Relaxed structures from a DFT study of P on Ge's site next to P on Ge's site in Ge (Fd-3m)

They can include metastable forms and reference structures, such as a clean host or a free molecule. Learned potentials proposed many of the starting structures, and made any amorphous part.

A periodic cell (Ge254P2, charge +2), relaxed in HSE06:
256
Lattice="-11.372 11.372 11.372 11.372 -11.372 11.372 11.372 11.372 -11.372" pbc="T T T"
Ge 8.523 8.533 -8.518
Ge 8.536 14.194 -8.533
Ge 12.792 7.109 -7.108
Ge 9.953 9.951 -7.107
Ge 7.103 12.815 -7.1
Ge 8.529 5.685 -5.684
Ge 11.373 8.527 -5.684
Ge 8.523 11.362 -5.69
Ge 5.688 14.217 -5.664
Ge 7.104 4.266 -4.267
Ge 12.799 4.275 -4.26
Ge 9.948 7.109 -4.266
Ge 7.104 9.952 -4.26
Ge 4.264 12.794 -4.252
Ge 9.943 12.796 -4.27
Ge 15.627 7.087 -4.244
Ge 5.686 5.696 -2.853
Ge 2.846 2.844 -2.843
Ge 8.523 2.842 -2.844
Ge 11.368 5.686 -2.842
Ge 2.844 8.53 -2.842
Ge 8.529 8.527 -2.842
Ge 5.687 11.371 -2.835
Ge 11.367 11.37 -2.847
Ge 2.841 14.217 -2.835
Ge 1.428 1.42 -1.422
Ge 12.786 1.443 -1.417
Ge 18.452 1.413 -1.394
Ge 15.628 4.238 -1.394
Ge 4.265 4.27 -1.427
Ge 9.938 4.271 -1.427
Ge 1.422 7.106 -1.419
Ge 7.104 7.11 -1.423
Ge 12.799 7.103 -1.431
Ge 4.262 9.95 -1.418
Ge 9.954 9.946 -1.423
Ge 1.42 12.792 -1.418
Ge 7.109 12.793 -1.417
Ge 4.263 15.639 -1.417
Ge 8.521 -0.001 -0.001
Ge 14.241 0.026 -0.008
Ge 19.908 0.004 0.022
Ge 0.012 2.843 0
Ge 5.684 2.845 -0.002
Ge 11.35 2.845 -0.002
P 17.012 2.798 0.046
Ge 2.846 5.687 -0.001
Ge 8.523 5.688 0.001
Ge 14.219 5.693 0.022
Ge 5.685 8.529 0.001
Ge 11.379 8.523 0.003
Ge 2.836 11.366 0.002
Ge 8.532 11.368 0.002
Ge -0.001 14.215 0.001
Ge 5.687 14.217 0.002
Ge 2.838 17.062 0.002
Ge 1.426 -1.423 1.421
Ge 7.103 -1.422 1.423
Ge -1.401 1.419 1.424
Ge 4.265 1.42 1.424
Ge 9.938 1.422 1.422
P 15.681 1.466 1.377
Ge 18.452 4.238 1.431
Ge 1.428 4.265 1.423
Ge 7.103 4.267 1.423
Ge 12.786 4.26 1.401
Ge 4.265 7.108 1.422
Ge 9.955 7.1 1.419
Ge 1.411 9.94 1.422
Ge 7.111 9.946 1.421
Ge -1.422 12.794 1.422
Ge 4.262 12.792 1.42
Ge 1.417 15.641 1.421
Ge 12.812 -1.402 1.451
Ge 2.845 -2.845 2.845
Ge 8.527 -2.842 2.842
Ge 0.011 -0.006 2.849
Ge 5.684 -0.006 2.849
Ge 11.357 0.001 2.843
Ge 17.066 0.027 2.817
Ge 2.847 2.844 2.846
Ge 8.521 2.845 2.844
Ge 14.241 2.851 2.817
Ge 0.003 5.684 2.841
Ge 5.684 5.69 2.847
Ge 17.036 5.693 2.839
Ge 2.841 8.527 2.841
Ge 8.533 8.525 2.845
Ge -0.003 11.37 2.841
Ge 5.686 11.37 2.839
Ge -2.839 14.214 2.847
Ge 2.84 14.216 2.839
Ge -0.005 17.062 2.845
Ge 11.376 5.68 2.854
Ge 15.607 -1.402 4.245
Ge 12.813 1.392 4.245
Ge 7.105 -4.266 4.264
Ge 12.788 -4.27 4.27
Ge 4.263 -1.432 4.275
Ge 9.944 -1.426 4.27
Ge 1.426 1.423 4.267
Ge 7.103 1.42 4.266
Ge -1.426 4.275 4.259
Ge 4.265 4.269 4.269
Ge 9.946 4.262 4.263
Ge 15.657 4.26 4.272
Ge -4.255 7.103 4.259
Ge 1.422 7.109 4.266
Ge 7.108 7.111 4.269
Ge 12.793 7.111 4.265
Ge 4.265 9.949 4.26
Ge 9.951 9.949 4.264
Ge -1.421 9.951 4.266
Ge -4.261 12.795 4.269
Ge 1.419 12.795 4.26
Ge 7.108 12.792 4.258
Ge -1.418 15.638 4.269
Ge 4.262 15.637 4.258
Ge 8.533 -5.681 5.681
Ge 14.216 -5.687 5.685
Ge 5.689 -2.858 5.701
Ge 11.371 -2.843 5.686
Ge 17.066 -2.823 5.666
Ge 2.845 -0.002 5.689
Ge 8.527 0.002 5.685
Ge 14.215 0.001 5.701
Ge -0.006 2.84 5.679
Ge 5.684 2.843 5.687
Ge 11.392 2.851 5.666
Ge -2.844 5.686 5.689
Ge 2.841 5.69 5.69
Ge 8.528 5.687 5.688
Ge 14.204 5.68 5.682
Ge -0.002 8.527 5.685
Ge 5.682 8.536 5.692
Ge 11.37 8.53 5.688
Ge -2.839 11.37 5.69
Ge 2.836 11.366 5.675
Ge 8.527 11.374 5.683
Ge -5.687 14.214 5.687
Ge 0.007 14.212 5.692
Ge 5.685 14.215 5.674
Ge 2.845 17.056 5.683
Ge 12.794 -7.109 7.109
Ge 9.95 -4.265 7.108
Ge 15.632 -4.25 7.093
Ge 1.42 -1.421 7.106
Ge 7.105 -1.42 7.109
Ge 12.788 -1.426 7.114
Ge 4.264 1.422 7.108
Ge 9.965 1.418 7.093
Ge -4.259 4.271 7.119
Ge 1.417 4.266 7.104
Ge 7.109 4.262 7.105
Ge 12.794 4.262 7.111
Ge -1.42 7.109 7.109
Ge 4.267 7.113 7.115
Ge 9.952 7.106 7.106
Ge 15.639 7.1 7.102
Ge -4.264 9.946 7.104
Ge 1.421 9.951 7.105
Ge 7.117 9.956 7.112
Ge -7.107 12.793 7.108
Ge -1.417 12.796 7.115
Ge 4.261 12.791 7.087
Ge 9.929 12.785 7.128
Ge 7.106 15.636 7.093
Ge 8.509 -8.5 8.549
Ge 5.715 -5.706 8.549
Ge 11.377 -5.681 8.524
Ge 2.845 -2.839 8.531
Ge 8.533 -2.837 8.525
Ge 5.687 0.004 8.529
Ge 11.372 0.002 8.53
Ge -2.842 2.842 8.535
Ge 2.838 2.842 8.525
Ge 8.539 2.844 8.519
Ge -5.688 5.688 8.535
Ge -0.002 5.685 8.528
Ge 5.684 5.681 8.528
Ge 11.37 5.687 8.53
Ge -2.845 8.527 8.528
Ge 2.832 8.533 8.535
Ge 8.528 8.526 8.53
Ge 14.213 8.525 8.525
Ge -5.688 11.368 8.525
Ge 0.003 11.362 8.535
Ge 5.664 11.376 8.522
Ge 2.847 14.194 8.522
Ge 4.262 -1.414 9.95
Ge 1.417 1.423 9.947
Ge 7.113 1.423 9.945
Ge 4.263 4.26 9.948
Ge 9.952 4.262 9.949
Ge 7.113 7.096 9.945
Ge 12.789 7.111 9.949
Ge -7.107 9.946 9.947
Ge 9.946 9.956 9.941
Ge -4.269 12.793 9.948
Ge 9.965 -7.108 9.952
Ge 7.106 -4.25 9.952
Ge 9.949 -1.42 9.953
Ge -1.42 4.266 9.953
Ge -4.263 7.11 9.953
Ge 1.422 7.104 9.953
Ge 4.285 9.943 9.955
Ge -1.426 9.952 9.953
Ge 8.509 -5.706 11.343
Ge 11.356 -2.858 11.369
Ge 5.685 -2.831 11.372
Ge 2.84 0.004 11.372
Ge 8.529 0.004 11.371
Ge -0.001 2.842 11.372
Ge 5.687 2.841 11.37
Ge -2.834 5.696 11.372
Ge 2.841 5.679 11.371
Ge 8.53 5.681 11.373
Ge -5.688 8.529 11.372
Ge 0.02 8.549 11.364
Ge 5.688 8.508 11.37
Ge 11.366 8.536 11.375
Ge -8.525 11.37 11.372
Ge 9.929 -4.285 12.802
Ge 4.261 -4.243 12.796
Ge 1.419 -1.416 12.793
Ge 7.108 -1.414 12.795
Ge -1.422 1.421 12.793
Ge 4.262 1.423 12.796
Ge -4.259 4.27 12.792
Ge 1.42 4.261 12.795
Ge 7.109 4.26 12.795
Ge -7.108 7.108 12.793
Ge -1.407 7.122 12.797
Ge 4.264 7.095 12.794
Ge 9.943 7.113 12.791
Ge 7.103 9.943 12.772
Ge 2.836 -2.831 14.221
Ge 8.527 -2.839 14.213
Ge -0.003 0.003 14.217
Ge 5.686 0.004 14.218
Ge -2.843 2.844 14.212
Ge 2.836 2.842 14.221
Ge -5.685 5.687 14.212
Ge 0 5.685 14.214
Ge 5.687 5.679 14.216
Ge 2.843 8.514 14.215
Ge 4.265 -1.416 15.639
Ge 1.411 1.421 15.647
Ge -1.423 4.263 15.636
Ge 4.263 4.261 15.638
Ge 7.104 7.104 15.635
Ge 5.682 -2.849 17.051
Ge 2.841 0.003 17.061
Ge -0.016 2.846 17.073
Ge 1.422 -1.423 18.478
Ge 0.003 0.002 19.903

A periodic cell (Ge254P2, charge +1, net moment 1 μB), relaxed in HSE06:
256
Lattice="-11.372 11.372 11.372 11.372 -11.372 11.372 11.372 11.372 -11.372" pbc="T T T"
Ge 8.519 8.546 -8.519
Ge 14.213 8.528 -8.53
Ge 7.106 7.109 -7.106
Ge 12.795 7.113 -7.101
Ge 9.955 9.957 -7.106
Ge 7.111 12.792 -7.111
Ge 8.519 5.695 -5.668
Ge 14.213 5.685 -5.687
Ge 5.687 8.528 -5.687
Ge 11.37 8.533 -5.682
Ge 8.535 11.377 -5.687
Ge 5.692 14.217 -5.692
Ge 7.106 4.26 -4.258
Ge 12.796 4.265 -4.26
Ge 4.274 7.09 -4.274
Ge 9.955 7.109 -4.257
Ge 7.125 9.941 -4.274
Ge 4.288 12.755 -4.288
Ge 7.106 15.635 -4.263
Ge 4.261 18.477 -4.261
Ge 2.853 8.503 -2.853
Ge 5.712 11.361 -2.853
Ge 2.852 14.14 -2.852
Ge 2.841 2.842 -2.841
Ge 8.53 2.84 -2.839
Ge 14.218 2.845 -2.84
Ge 5.687 5.679 -2.838
Ge 11.375 5.685 -2.839
Ge 8.535 8.527 -2.838
Ge 5.664 17.038 -2.843
Ge 4.288 9.926 -1.459
P 1.495 12.72 -1.494
Ge 1.421 1.421 -1.42
Ge 7.106 1.419 -1.419
Ge 12.793 1.422 -1.421
Ge 18.478 1.423 -1.423
Ge 4.263 4.261 -1.418
Ge 9.951 4.263 -1.42
Ge 15.642 4.272 -1.421
Ge 1.424 7.099 -1.423
Ge 7.111 7.103 -1.423
Ge 12.795 7.108 -1.419
Ge 9.954 9.951 -1.418
Ge 7.115 12.791 -1.423
Ge 4.242 15.602 -1.411
Ge 1.42 18.491 -1.42
Ge 2.852 11.362 -0.074
Ge 2.846 0.002 0.003
Ge 14.213 0.001 0
Ge 19.902 0.004 -0.002
Ge 0 2.843 0
Ge 5.687 2.841 0.003
Ge 11.372 2.842 0.001
Ge 17.059 2.845 -0.001
Ge 2.844 5.682 0.003
Ge 8.531 5.684 0.002
Ge 14.222 5.692 0.001
Ge 0.001 8.518 -0.001
Ge 5.692 8.523 0.003
Ge 11.373 8.528 0.003
Ge 8.532 11.371 0.003
Ge 5.697 14.214 -0.001
Ge 2.808 17.036 -0.01
Ge -0.003 19.909 0.003
P -0.074 14.289 0.074
Ge 1.424 -1.418 1.423
Ge 18.478 -1.415 1.417
Ge -1.421 1.422 1.421
Ge 4.27 1.421 1.429
Ge 9.947 1.419 1.42
Ge 15.635 1.424 1.418
Ge 1.423 4.262 1.426
Ge 7.106 4.265 1.422
Ge 12.795 4.268 1.42
Ge -1.423 7.103 1.423
Ge 4.263 7.108 1.42
Ge 9.95 7.109 1.422
Ge 12.794 9.944 1.429
Ge 1.411 9.973 1.387
Ge 7.106 9.951 1.42
Ge 4.242 12.804 1.387
Ge -1.431 12.868 1.431
Ge 1.347 15.646 1.431
Ge -1.432 18.505 1.433
Ge 4.245 18.458 1.423
Ge 8.526 -2.844 2.845
Ge 0.003 0.004 2.842
Ge 11.369 -0.001 2.84
Ge 17.059 0.005 2.837
Ge -2.841 2.845 2.841
Ge 2.85 2.843 2.85
Ge 8.528 2.842 2.843
Ge 14.216 2.846 2.84
Ge 0.001 5.685 2.844
Ge 5.686 5.687 2.846
Ge 11.373 5.686 2.843
Ge -2.84 8.531 2.84
Ge 8.527 8.528 2.846
Ge 2.843 8.55 2.824
Ge 0.011 11.407 2.821
Ge 5.664 11.372 2.824
Ge 11.371 11.365 2.849
Ge 2.808 14.204 2.821
Ge 5.683 17.055 2.84
Ge 5.694 -0.001 2.853
Ge 14.216 8.521 2.853
Ge -2.867 14.253 2.868
Ge -0.038 17.082 2.867
Ge 15.646 -1.431 4.248
Ge -1.422 9.97 4.243
Ge 4.245 15.637 4.243
Ge 7.105 -4.265 4.264
Ge 4.267 -1.423 4.265
Ge 9.952 -1.42 4.266
Ge 1.423 1.423 4.266
Ge 7.122 1.422 4.279
Ge 12.796 1.419 4.257
Ge -1.422 4.265 4.266
Ge 4.274 4.266 4.273
Ge 9.949 4.266 4.26
Ge 15.635 4.263 4.266
Ge -4.264 7.11 4.264
Ge 1.421 7.121 4.25
Ge 7.108 7.107 4.267
Ge 12.793 7.093 4.279
Ge 9.949 9.941 4.273
Ge 4.261 9.954 4.262
Ge -4.271 12.791 4.271
Ge 1.42 12.795 4.276
Ge 7.093 12.794 4.25
Ge -1.432 15.647 4.291
Ge 8.526 -5.685 5.686
Ge 5.688 -2.842 5.687
Ge 11.369 -2.849 5.68
Ge 2.843 -0.001 5.685
Ge 8.549 -0.001 5.708
Ge 14.225 -0.011 5.66
Ge 0.002 2.845 5.686
Ge 5.7 2.843 5.701
Ge 11.373 2.842 5.675
Ge -2.845 5.688 5.686
Ge 2.844 5.695 5.678
Ge 8.532 5.683 5.689
Ge 14.215 5.666 5.708
Ge -5.687 8.526 5.687
Ge 0 8.544 5.672
Ge 5.685 8.529 5.684
Ge 11.372 8.515 5.701
Ge -2.842 11.374 5.685
Ge 2.844 11.37 5.691
Ge 8.519 11.371 5.678
Ge -5.69 14.217 5.69
Ge -0.003 14.217 5.695
Ge 5.671 14.215 5.672
Ge 4.267 -4.264 7.107
Ge 9.952 -4.263 7.109
Ge 1.423 -1.419 7.11
Ge 7.11 -1.418 7.111
Ge 12.831 -1.445 7.084
Ge -1.418 1.424 7.109
Ge 4.264 1.423 7.108
Ge 9.985 1.432 7.13
Ge 12.783 4.23 7.13
Ge 1.422 4.271 7.102
Ge 7.129 4.265 7.128
Ge -1.423 7.116 7.099
Ge 4.266 7.108 7.106
Ge 9.95 7.086 7.128
Ge -4.265 9.948 7.107
Ge 7.107 9.949 7.106
Ge 1.42 9.95 7.109
Ge -7.11 12.792 7.11
Ge -1.423 12.791 7.112
Ge 4.265 12.795 7.109
Ge 9.943 12.793 7.102
Ge 7.099 15.638 7.099
Ge 5.694 -5.677 8.528
Ge 11.369 -5.69 8.529
Ge 2.843 -2.844 8.529
Ge 8.549 -2.821 8.529
Ge 0.001 0.001 8.531
Ge 5.681 -0.001 8.528
Ge 11.447 -0.009 8.52
Ge -2.84 2.846 8.529
Ge 2.84 2.845 8.526
Ge -0.001 5.692 8.522
Ge 5.687 5.685 8.531
Ge -8.528 8.534 8.528
Ge -2.853 8.521 8.528
Ge 2.843 8.528 8.529
Ge 8.53 8.528 8.531
Ge -5.685 11.371 8.529
Ge -0.002 11.368 8.532
Ge 5.687 11.371 8.529
Ge 8.523 14.215 8.522
Ge 8.551 2.832 8.564
Ge 11.383 5.664 8.564
Ge 9.947 -7.11 9.949
Ge -1.42 4.268 9.949
Ge 4.261 4.265 9.948
Ge 1.419 7.108 9.949
Ge 7.101 7.114 9.949
Ge 4.262 9.953 9.949
Ge 9.949 9.954 9.948
Ge 7.122 -4.25 9.952
Ge 4.264 -1.422 9.952
Ge 9.985 -1.399 9.961
Ge 1.422 1.422 9.952
Ge 7.096 1.423 9.952
Ge 9.941 4.274 10.025
Ge -4.279 7.093 9.951
Ge -1.429 9.944 9.951
Ge -7.107 9.951 9.952
Ge 8.528 -5.687 11.371
Ge 5.7 -2.828 11.372
Ge 2.84 -0.004 11.374
Ge 8.551 0.034 11.362
Ge -0.001 2.842 11.372
Ge 5.678 2.845 11.375
Ge -2.843 5.686 11.371
Ge 2.839 5.685 11.37
Ge 8.505 5.71 11.41
Ge -5.701 8.515 11.372
Ge -0.002 8.528 11.371
Ge 5.682 8.533 11.374
Ge -2.849 11.365 11.373
Ge 7.106 -7.107 12.795
Ge 4.274 -4.256 12.795
Ge 7.129 -1.402 12.795
Ge -1.419 1.419 12.798
Ge 4.261 1.419 12.795
Ge -4.26 4.266 12.795
Ge 1.42 4.263 12.793
Ge 7.082 4.275 12.804
Ge -1.422 7.109 12.795
Ge 4.258 7.109 12.789
Ge -4.273 9.941 12.795
Ge 1.418 9.951 12.79
Ge 5.686 -5.684 14.217
Ge 5.687 0.002 14.214
Ge -2.843 2.842 14.216
Ge 2.839 2.84 14.214
Ge -0.002 5.684 14.213
Ge 5.669 5.695 14.225
Ge 2.838 8.527 14.209
Ge 4.266 -1.424 15.637
Ge 1.419 1.419 15.638
Ge -1.422 4.265 15.638
Ge 4.258 4.26 15.638
Ge 1.423 7.104 15.633
Ge 2.843 -0.001 17.057
Ge -0.002 2.841 17.057
Ge 2.838 5.679 17.057
Ge 1.42 -1.421 18.479
Ge 1.418 4.261 18.481
Ge -0.002 0.002 19.898

A periodic cell (Ge254P2), relaxed in HSE06:
256
Lattice="-11.372 11.372 11.372 11.372 -11.372 11.372 11.372 11.372 -11.372" pbc="T T T"
Ge 8.517 8.553 -8.517
Ge 7.105 7.109 -7.105
Ge 12.791 7.137 -7.078
Ge 9.957 9.961 -7.103
Ge 7.127 12.793 -7.127
Ge 8.517 5.698 -5.661
Ge 5.688 8.527 -5.688
Ge 11.371 8.549 -5.665
Ge 8.539 11.379 -5.69
Ge 5.715 14.213 -5.715
Ge 7.103 4.257 -4.254
Ge 12.796 4.265 -4.264
Ge 4.276 7.083 -4.276
Ge 9.957 7.111 -4.254
Ge 7.131 9.939 -4.276
Ge 4.321 12.754 -4.321
Ge 7.103 15.635 -4.265
Ge 4.259 18.472 -4.259
Ge 2.861 8.499 -2.861
Ge 5.716 11.353 -2.861
Ge 2.878 14.077 -2.878
Ge 2.835 2.842 -2.835
Ge 8.531 2.837 -2.839
Ge 14.219 2.847 -2.842
Ge 5.69 5.676 -2.836
Ge 11.377 5.684 -2.839
Ge 8.539 8.525 -2.836
Ge 5.651 17.026 -2.837
Ge 2.84 19.9 -2.84
P 1.566 12.649 -1.566
Ge 4.321 9.893 -1.461
Ge 1.418 1.419 -1.418
Ge 7.106 1.418 -1.419
Ge 12.79 1.424 -1.423
Ge 18.478 1.424 -1.425
Ge 4.262 4.261 -1.415
Ge 9.958 4.257 -1.421
Ge 15.644 4.274 -1.423
Ge 1.426 7.104 -1.426
Ge 7.128 7.087 -1.421
Ge 12.797 7.109 -1.419
Ge 9.953 9.952 -1.415
Ge 7.111 12.789 -1.426
Ge 4.218 15.578 -1.42
Ge 1.417 18.481 -1.417
Ge 2.878 11.336 -0.137
Ge 2.847 0 0.004
Ge 14.207 0.008 0
Ge 19.903 0.003 -0.005
Ge 0.003 2.845 -0.003
Ge 5.687 2.841 0.004
Ge 11.375 2.84 0.002
Ge 17.059 2.847 -0.002
Ge 2.844 5.686 0.003
Ge 8.542 5.673 0.003
Ge 14.224 5.694 0.002
Ge 0.004 8.527 -0.004
Ge 5.715 8.5 -0.001
Ge 11.374 8.528 0.004
Ge 8.529 11.371 0.003
Ge 5.687 14.211 -0.004
Ge 2.784 17.012 -0.001
Ge -0.005 19.904 0.005
P -0.145 14.36 0.145
Ge 1.424 -1.422 1.423
Ge 12.787 -1.42 1.418
Ge 18.475 -1.411 1.415
Ge -1.414 1.422 1.414
Ge 4.272 1.42 1.431
Ge 9.946 1.418 1.421
Ge 15.634 1.427 1.418
Ge 1.425 4.264 1.426
Ge 7.108 4.264 1.425
Ge 12.797 4.268 1.421
Ge -1.419 7.109 1.419
Ge 4.265 7.111 1.421
Ge 9.951 7.107 1.425
Ge 7.103 9.949 1.421
Ge 12.795 9.943 1.431
Ge 1.42 9.996 1.363
Ge 4.218 12.794 1.363
Ge 9.951 12.79 1.426
Ge 7.106 15.634 1.419
Ge 4.232 18.445 1.416
Ge -1.441 18.509 1.441
Ge -1.457 12.931 1.457
Ge 1.284 15.672 1.457
Ge 8.525 -2.843 2.845
Ge 0.005 0.003 2.841
Ge 11.369 -0.001 2.843
Ge 17.062 0.007 2.833
Ge -2.83 2.846 2.83
Ge 8.53 2.841 2.847
Ge 14.216 2.846 2.843
Ge 0.001 5.689 2.842
Ge 5.686 5.688 2.847
Ge 11.373 5.685 2.847
Ge -2.838 8.536 2.838
Ge 8.526 8.529 2.847
Ge 2.837 8.563 2.812
Ge 0.001 11.43 2.797
Ge 5.651 11.378 2.812
Ge 2.784 14.214 2.797
Ge 8.525 14.213 2.842
Ge 5.678 17.052 2.838
Ge 2.841 19.897 2.844
Ge 5.698 -0.001 2.857
Ge 2.852 2.845 2.851
Ge 14.215 8.517 2.857
Ge 11.37 11.362 2.851
Ge -2.9 14.255 2.9
Ge -0.04 17.115 2.9
Ge 15.648 -1.433 4.241
Ge 1.423 7.129 4.244
Ge -1.416 9.982 4.23
Ge 7.086 12.792 4.244
Ge 4.232 15.631 4.23
Ge 4.268 -1.424 4.265
Ge 9.951 -1.423 4.269
Ge 1.425 1.424 4.266
Ge 7.128 1.42 4.286
Ge 12.798 1.417 4.261
Ge -1.421 4.267 4.264
Ge 4.278 4.265 4.277
Ge 9.953 4.262 4.266
Ge 15.637 4.263 4.269
Ge -4.262 7.113 4.262
Ge 7.11 7.105 4.27
Ge 12.795 7.086 4.286
Ge 9.95 9.937 4.277
Ge 4.259 9.956 4.257
Ge -4.294 12.795 4.294
Ge 1.417 12.798 4.267
Ge -1.441 15.655 4.295
Ge 8.525 -5.684 5.686
Ge 11.373 -2.872 5.657
Ge 5.691 -2.841 5.689
Ge 2.846 0.001 5.687
Ge 8.56 0.006 5.721
Ge 14.233 -0.019 5.656
Ge 0.002 2.847 5.685
Ge 5.707 2.845 5.708
Ge 11.376 2.839 5.684
Ge -2.846 5.689 5.686
Ge 2.843 5.699 5.674
Ge 8.534 5.68 5.694
Ge 14.209 5.654 5.721
Ge -5.689 8.523 5.689
Ge 5.683 8.531 5.681
Ge 11.37 8.508 5.708
Ge -0.002 8.55 5.665
Ge -2.844 11.373 5.682
Ge 2.84 11.374 5.685
Ge 8.515 11.371 5.674
Ge -5.707 14.215 5.707
Ge -0.005 14.22 5.69
Ge 5.664 14.217 5.665
Ge 2.841 17.059 5.682
Ge 12.787 -7.111 7.11
Ge 4.268 -4.264 7.106
Ge 9.951 -4.261 7.107
Ge 12.833 -1.479 7.051
Ge 1.424 -1.408 7.121
Ge 7.115 -1.416 7.113
Ge -1.419 1.427 7.11
Ge 4.268 1.423 7.109
Ge 1.423 4.274 7.1
Ge 7.142 4.259 7.14
Ge -1.422 7.119 7.094
Ge 4.266 7.108 7.104
Ge 9.956 7.073 7.14
Ge -4.265 9.947 7.106
Ge 7.107 9.948 7.104
Ge 12.791 9.947 7.109
Ge 1.419 9.952 7.104
Ge -7.121 12.79 7.121
Ge -1.423 12.79 7.108
Ge 4.263 12.795 7.104
Ge 9.941 12.792 7.1
Ge 7.095 15.637 7.094
Ge 10.009 1.422 7.154
Ge 12.792 4.206 7.154
Ge 5.698 -5.673 8.529
Ge 11.369 -5.686 8.528
Ge 2.846 -2.843 8.53
Ge 8.56 -2.809 8.535
Ge 0 0.008 8.537
Ge 5.687 0.002 8.532
Ge 11.509 -0.036 8.494
Ge -2.843 2.846 8.528
Ge 2.842 2.847 8.525
Ge -0.002 5.694 8.52
Ge 5.69 5.687 8.531
Ge -2.857 8.517 8.529
Ge 2.842 8.529 8.526
Ge 8.528 8.525 8.531
Ge -5.687 11.369 8.53
Ge -0.004 11.368 8.53
Ge 5.685 11.373 8.526
Ge 11.368 11.372 8.525
Ge 8.521 14.217 8.52
Ge 8.575 2.842 8.588
Ge 11.373 5.64 8.588
Ge 9.946 -7.108 9.947
Ge 7.128 -4.243 9.949
Ge -1.421 4.268 9.947
Ge 4.264 4.265 9.948
Ge -4.286 7.086 9.949
Ge 1.419 7.109 9.947
Ge -1.431 9.943 9.949
Ge 4.251 9.964 9.948
Ge 9.949 9.95 9.948
Ge 4.268 -1.42 9.953
Ge 10.009 -1.376 9.952
Ge 1.423 1.424 9.954
Ge 7.105 1.426 9.955
Ge 7.078 7.137 9.953
Ge -7.109 9.947 9.953
Ge 9.915 4.3 10.088
Ge 8.53 -5.683 11.371
Ge 5.707 -2.822 11.374
Ge 2.842 -0.004 11.376
Ge 8.575 0.058 11.371
Ge -0.002 2.84 11.369
Ge 5.682 2.848 11.377
Ge -2.847 5.685 11.371
Ge 2.839 5.684 11.367
Ge 8.471 5.743 11.412
Ge -5.708 8.508 11.374
Ge -0.004 8.528 11.37
Ge 5.665 8.549 11.372
Ge -2.851 11.362 11.374
Ge 7.108 -7.105 12.793
Ge 4.278 -4.253 12.794
Ge 7.142 -1.39 12.788
Ge 4.264 1.418 12.795
Ge 1.421 4.257 12.786
Ge 7.077 4.283 12.812
Ge -1.425 7.107 12.793
Ge 4.254 7.111 12.787
Ge -4.277 9.937 12.794
Ge 5.686 -5.683 14.218
Ge 5.69 0.001 14.216
Ge 2.839 2.837 14.213
Ge -0.003 5.673 14.202
Ge 5.661 5.698 14.227
Ge 2.836 8.525 14.205
Ge 4.266 -1.425 15.637
Ge 1.419 1.418 15.638
Ge -1.425 4.264 15.636
Ge 4.254 4.257 15.641
Ge -4.27 7.105 15.634
Ge 1.421 7.087 15.616
Ge 2.842 -0.003 17.059
Ge -0.004 2.841 17.057
Ge 2.836 5.676 17.054
